Relaxed point defects in Ag2SiBeS4 (I-4)

Each is one defect in a periodic cell, named by the atoms that it adds and removes. Nearby atoms may have rearranged, and its site needn't be the most stable one. Unless it was free, the lattice is the bulk crystal's, which may come from another functional.

P in place of one S atom (Ag32Be16PS63Si16, charge -1), relaxed in r2SCAN:
128
Lattice="0 -11.2593 -9.6475 -11.2593 0 -9.6475 11.2593 0 -9.6475" pbc="T T T"
Ag 0 -11.254 -28.922
Ag 0.002 -8.466 -26.468
S -1.416 -10.25 -25.356
Si -5.625 -11.255 -24.108
Si 0.056 -11.211 -24.073
Ag -2.75 -8.471 -24.137
Ag 2.737 -8.52 -24.049
S -4.573 -9.85 -22.895
S -1.044 -6.997 -22.883
P 1.099 -9.811 -22.832
Ag 2.761 -11.228 -21.814
Ag -2.746 -11.256 -21.742
Be 0.03 -8.427 -21.691
Be 5.616 -8.441 -21.691
Ag 2.817 -5.658 -21.71
Be 0.005 -2.814 -21.697
S -7.041 -9.487 -20.521
S -1.426 -9.453 -20.506
S 4.235 -9.482 -20.482
S -4.238 -7.387 -20.504
S -1.416 -3.856 -20.512
S 1.407 -7.354 -20.447
Ag 0.028 -11.229 -19.368
Ag -5.623 -11.256 -19.306
Si -8.442 -8.444 -19.283
Si -2.829 -8.44 -19.279
Si 2.828 -8.428 -19.281
Ag -0.025 -5.605 -19.262
Ag 5.631 -5.628 -19.289
S 7.395 -9.851 -18.082
S -9.482 -9.847 -18.066
S -3.873 -9.849 -18.056
S 1.776 -9.844 -18.064
S -7.407 -7.03 -18.061
S -1.782 -7.036 -18.051
S -3.863 -4.222 -18.067
S 1.784 -4.214 -18.063
S -1.782 -1.405 -18.077
S 3.881 -7.03 -18.043
Be 2.816 -11.254 -16.882
Be 8.441 -11.253 -16.878
Ag -5.632 -8.431 -16.883
Ag 0.005 -8.443 -16.899
Ag 5.65 -8.446 -16.881
Be -8.451 -5.623 -16.864
Be -2.82 -5.629 -16.87
Be 2.829 -5.62 -16.873
Ag -0.018 -2.82 -16.89
Be 2.811 -0.013 -16.868
S -7.001 -10.226 -15.721
S -1.405 -10.211 -15.692
S 4.227 -10.208 -15.686
S -9.86 -6.653 -15.697
S -4.223 -6.674 -15.679
S 1.408 -6.672 -15.697
S 7.051 -6.676 -15.676
S -7.031 -4.578 -15.683
S -1.407 -4.586 -15.69
S 4.224 -4.567 -15.672
S 1.383 -1.061 -15.741
S -4.237 -1.047 -15.696
Si -0.001 -11.257 -14.466
Ag -2.823 -8.452 -14.464
Ag 2.812 -8.441 -14.478
Si -5.634 -5.634 -14.454
Si 0.004 -5.628 -14.467
Si 5.637 -5.624 -14.467
Ag -8.443 -2.812 -14.467
Ag -2.816 -2.809 -14.459
Ag 2.789 -2.757 -14.496
S -6.685 -7.053 -13.268
S 4.585 -7.035 -13.253
S 1.05 -4.224 -13.251
S -1.041 -1.439 -13.279
S -4.588 -9.848 -13.239
S 1.046 -9.848 -13.247
S -1.044 -7.038 -13.248
S -10.206 -4.212 -13.238
S -4.587 -4.219 -13.242
S 6.679 -4.217 -13.246
S -6.673 -1.404 -13.239
S 4.586 -1.397 -13.237
Ag -2.818 -11.254 -12.067
Be -0.001 -8.441 -12.051
Be 5.634 -8.442 -12.061
Ag -2.809 -5.622 -12.064
Ag 2.816 -5.627 -12.068
Ag 8.439 -5.629 -12.076
Be -0.008 -2.805 -12.065
Be 5.625 -2.81 -12.064
Be -5.623 -2.81 -12.047
S -1.407 -9.491 -10.863
S -4.212 -7.388 -10.869
S 1.414 -7.397 -10.867
S -7.038 -3.865 -10.873
S -1.405 -3.867 -10.858
S 4.224 -3.863 -10.869
S -9.85 -1.762 -10.857
S -4.204 -1.756 -10.876
S 1.42 -1.793 -10.867
S 7.036 -1.768 -10.874
Ag 5.62 -0.011 -9.65
Si -2.812 -8.438 -9.638
Ag 0.002 -5.631 -9.641
Ag 5.614 -5.624 -9.64
Si -8.436 -2.815 -9.642
Si -2.808 -2.807 -9.644
Si 2.806 -2.823 -9.644
Si 8.437 -2.81 -9.642
S -1.762 -7.041 -8.413
S -3.86 -4.212 -8.422
S 1.771 -4.227 -8.412
S -7.388 -1.4 -8.439
S -1.754 -1.389 -8.444
S 3.854 -1.413 -8.419
Ag 0.001 -2.806 -7.255
Be -2.811 -5.624 -7.232
Ag -5.631 -2.809 -7.238
Ag 5.626 -2.818 -7.241
Be -2.815 -0.004 -7.237
S -1.406 -4.565 -6.052
S -4.21 -1.057 -6.035
S 1.406 -1.043 -6.041
Si 0.004 -5.615 -4.823
Ag -2.81 -2.818 -4.829
Si -5.629 0.001 -4.822
S -1.042 -1.402 -3.592
Ag 2.815 0 -2.415

P in place of one S atom (Ag32Be16PS63Si16, charge +1), relaxed in r2SCAN:
128
Lattice="0 -11.2593 -9.6475 -11.2593 0 -9.6475 11.2593 0 -9.6475" pbc="T T T"
S -1.421 -10.209 -25.376
Si 5.632 -11.255 -24.108
Si -0.002 -5.653 -24.077
Ag 2.724 -8.543 -23.991
S -4.591 -9.859 -22.889
S -1.075 -7.05 -22.88
P 1.033 -9.844 -22.847
Ag 2.728 -11.207 -21.845
Be -5.634 -8.446 -21.699
Be 5.624 -8.448 -21.7
Be -0.001 -2.822 -21.697
Be -0.032 -8.411 -21.632
S -7.045 -9.495 -20.516
S -1.44 -9.498 -20.496
S 4.2 -9.496 -20.513
S -4.23 -7.396 -20.505
S 1.402 -7.361 -20.468
S -1.42 -3.868 -20.514
Ag 0.01 -11.245 -19.298
Ag 5.632 -11.249 -19.308
Si -8.45 -8.452 -19.294
Si -2.834 -8.441 -19.271
Si 2.81 -8.434 -19.271
Ag -0.027 -5.606 -19.257
Ag 5.634 -5.621 -19.279
S -9.494 -9.862 -18.078
S -3.877 -9.856 -18.055
S 7.384 -9.853 -18.08
S 1.767 -9.848 -18.058
S -7.406 -7.046 -18.064
S -1.778 -7.041 -18.051
S 3.875 -7.043 -18.051
S -3.871 -4.227 -18.068
S 1.788 -4.232 -18.075
S -1.779 -1.415 -18.081
Ag -5.641 -8.455 -16.882
Ag -0.008 -8.45 -16.875
Ag 5.639 -8.45 -16.869
Be -8.441 -5.651 -16.869
Be -2.824 -5.628 -16.871
Be 2.821 -5.633 -16.868
Be 8.452 -5.638 -16.877
Ag -0.021 -2.864 -16.938
Ag 5.626 -2.832 -16.895
Be 2.809 -0.021 -16.901
S 1.385 -1.092 -15.758
S -7.047 -10.215 -15.686
S -1.413 -10.219 -15.681
S 4.226 -10.218 -15.687
S -4.231 -6.684 -15.692
S 1.399 -6.678 -15.691
S 7.038 -6.672 -15.687
S -7.045 -4.578 -15.696
S -1.415 -4.577 -15.674
S 4.222 -4.577 -15.677
S -4.224 -1.057 -15.684
S -9.831 -6.74 -15.625
Ag 8.43 -8.464 -14.484
Ag -2.811 -8.443 -14.469
Ag 2.812 -8.448 -14.471
Si -5.638 -5.632 -14.483
Si 0.002 -5.629 -14.463
Si 5.63 -5.629 -14.462
Ag 2.829 -2.783 -14.479
Si -5.636 -0.01 -14.462
Si -0.006 -0.016 -14.535
Ag -2.822 -2.818 -14.45
S -6.683 -7.061 -13.283
S 1.058 -4.217 -13.257
S 6.675 -4.213 -13.251
S -1.037 -1.401 -13.26
S -4.584 -9.851 -13.241
S 1.043 -9.855 -13.246
S -1.047 -7.032 -13.241
S 4.584 -7.04 -13.248
S -10.21 -4.243 -13.227
S -4.596 -4.239 -13.244
S -6.681 -1.417 -13.243
S 4.575 -1.388 -13.215
Be -0.003 -8.45 -12.056
Ag -8.418 -5.66 -12.069
Ag -2.809 -5.62 -12.067
Ag 2.808 -5.646 -12.068
Ag 8.426 -5.627 -12.058
Be -5.635 -2.82 -12.053
Be 0.004 -2.817 -12.083
Ag -2.812 -0.005 -12.083
Ag 8.443 -0.015 -12.067
Be 5.626 -2.825 -12.049
S -1.419 -9.499 -10.875
S -4.231 -7.389 -10.87
S 1.405 -7.401 -10.865
S -7.038 -3.876 -10.87
S -1.39 -3.853 -10.867
S 4.211 -3.874 -10.872
S -9.849 -1.773 -10.867
S -4.211 -1.773 -10.875
S 7.029 -1.772 -10.868
S 1.433 -1.74 -10.905
Si -2.823 -8.45 -9.658
Si -8.44 -2.82 -9.652
Ag -5.625 -0.002 -9.661
Ag 11.249 -0.011 -9.659
Ag -0.002 -5.636 -9.644
Ag 5.616 -5.637 -9.643
Si -2.806 -2.81 -9.645
Si 2.824 -2.815 -9.647
Si 8.431 -2.823 -9.647
S -1.774 -7.046 -8.432
S -3.844 -4.22 -8.419
S 1.763 -4.22 -8.423
S -7.384 -1.414 -8.436
S -1.769 -1.397 -8.425
S 3.857 -1.399 -8.434
Ag -0.001 -8.453 -7.261
Ag 5.621 -2.807 -7.253
Be 8.429 -0.009 -7.256
Ag -0.006 -2.804 -7.244
Be -2.824 -0.004 -7.219
Be 2.81 -0.001 -7.221
S -1.368 -4.61 -6.053
S -4.239 -1.063 -6.032
S 1.403 -1.052 -6.039
Ag -2.793 -2.839 -4.835
Ag 2.8 -2.822 -4.816
Si -0.003 -0.006 -4.814
S -1.047 -1.42 -3.599
Ag 2.811 -0.003 -2.418

P in place of one S atom (Ag32Be16PS63Si16, atomic moments summing to 0.6 μB), relaxed in r2SCAN:
128
Lattice="0 -11.2593 -9.6475 -11.2593 0 -9.6475 11.2593 0 -9.6475" pbc="T T T"
Ag 0.001 -8.452 -26.519
S -1.424 -10.229 -25.367
Ag -2.807 -8.467 -24.132
Si -0.002 -5.636 -24.092
Ag 2.748 -8.554 -24.012
S -4.586 -9.852 -22.891
S -1.071 -7.022 -22.879
P 1.034 -9.822 -22.843
Ag 2.757 -11.18 -21.849
Ag -2.802 -11.256 -21.719
Be 5.623 -8.442 -21.693
Ag 2.822 -5.65 -21.707
Be -0.003 -2.815 -21.697
Be -0.026 -8.402 -21.647
S -7.047 -9.495 -20.515
S -1.436 -9.478 -20.497
S 4.22 -9.491 -20.493
S -4.238 -7.393 -20.502
S 1.397 -7.358 -20.457
S -1.421 -3.863 -20.516
Ag 0.01 -11.248 -19.332
Si -8.451 -8.448 -19.289
Si -2.837 -8.441 -19.27
Si 2.812 -8.432 -19.275
Si 8.441 -8.442 -19.292
Ag -0.037 -5.601 -19.256
Ag 5.631 -5.622 -19.283
Si 2.816 -2.817 -19.289
S -9.494 -9.854 -18.069
S -3.878 -9.855 -18.056
S 1.765 -9.85 -18.065
S 7.388 -9.848 -18.078
S -7.413 -7.037 -18.065
S -1.788 -7.038 -18.051
S 3.869 -7.036 -18.051
S -3.871 -4.223 -18.07
S 1.779 -4.222 -18.066
S -1.786 -1.409 -18.078
Be 2.811 -11.257 -16.878
Ag -5.631 -8.432 -16.897
Ag -0.004 -8.445 -16.892
Ag 5.638 -8.448 -16.88
Be -8.452 -5.638 -16.864
Be -2.827 -5.627 -16.871
Be 2.818 -5.627 -16.871
Be 8.449 -5.635 -16.876
Ag -0.031 -2.846 -16.918
Be 2.804 -0.016 -16.884
S -7.02 -10.22 -15.715
S -1.41 -10.211 -15.689
S 4.221 -10.211 -15.688
S -4.232 -6.675 -15.684
S 1.4 -6.676 -15.693
S 7.041 -6.678 -15.682
S -7.039 -4.58 -15.69
S -1.417 -4.583 -15.682
S 4.221 -4.574 -15.68
S 1.374 -1.078 -15.745
S -4.234 -1.048 -15.689
S -9.837 -6.714 -15.643
Ag -2.819 -8.447 -14.471
Ag 2.808 -8.442 -14.474
Si -5.639 -5.633 -14.462
Si -0.003 -5.629 -14.464
Si 5.631 -5.627 -14.465
Ag -2.833 -2.819 -14.469
Ag 2.799 -2.785 -14.493
Si -5.635 0.001 -14.461
Si -0.006 -0.009 -14.491
Si 5.633 0 -14.466
S -6.688 -7.052 -13.26
S 1.048 -4.221 -13.251
S -1.057 -1.417 -13.26
S -4.588 -9.85 -13.243
S 1.043 -9.852 -13.246
S -1.048 -7.038 -13.245
S 4.583 -7.037 -13.249
S -10.213 -4.225 -13.235
S -4.596 -4.226 -13.242
S 6.676 -4.216 -13.25
S -6.68 -1.407 -13.242
S 4.579 -1.398 -13.229
Be -0.005 -8.447 -12.054
Be 5.624 -8.445 -12.053
Ag -2.806 -5.617 -12.071
Ag 2.814 -5.638 -12.073
Ag 8.427 -5.627 -12.057
Be -5.634 -2.814 -12.05
Be -0.003 -2.807 -12.072
Be 5.626 -2.819 -12.054
S -1.414 -9.496 -10.865
S -4.219 -7.386 -10.869
S 1.407 -7.399 -10.869
S -7.041 -3.867 -10.868
S -1.397 -3.857 -10.863
S 4.218 -3.869 -10.866
S -9.855 -1.766 -10.859
S -4.213 -1.769 -10.872
S 7.032 -1.768 -10.872
S 1.435 -1.744 -10.907
Ag -5.626 -0.002 -9.661
Ag -0.004 -5.639 -9.649
Ag 5.61 -5.633 -9.638
Si -2.807 -2.81 -9.642
Si 2.814 -2.812 -9.649
Si 8.432 -2.816 -9.645
Ag 5.631 -0.004 -9.648
Ag 11.248 -0.003 -9.64
S -1.765 -7.044 -8.418
S -3.849 -4.218 -8.416
S 1.761 -4.218 -8.422
S -7.393 -1.404 -8.436
S -1.764 -1.392 -8.433
S 3.855 -1.406 -8.428
Ag -5.634 -2.819 -7.249
Ag -0.005 -2.801 -7.246
Ag 5.625 -2.814 -7.244
Be -2.82 -0.002 -7.227
Be 8.426 -0.003 -7.246
S -1.381 -4.592 -6.055
S -4.224 -1.06 -6.036
S 1.404 -1.047 -6.04
Ag -2.799 -2.832 -4.835
Ag 2.81 -2.814 -4.823
Si -0.004 0.001 -4.818
S -1.048 -1.409 -3.598
Ag -2.815 -0.002 -2.42
Ag 2.81 -0.003 -2.417
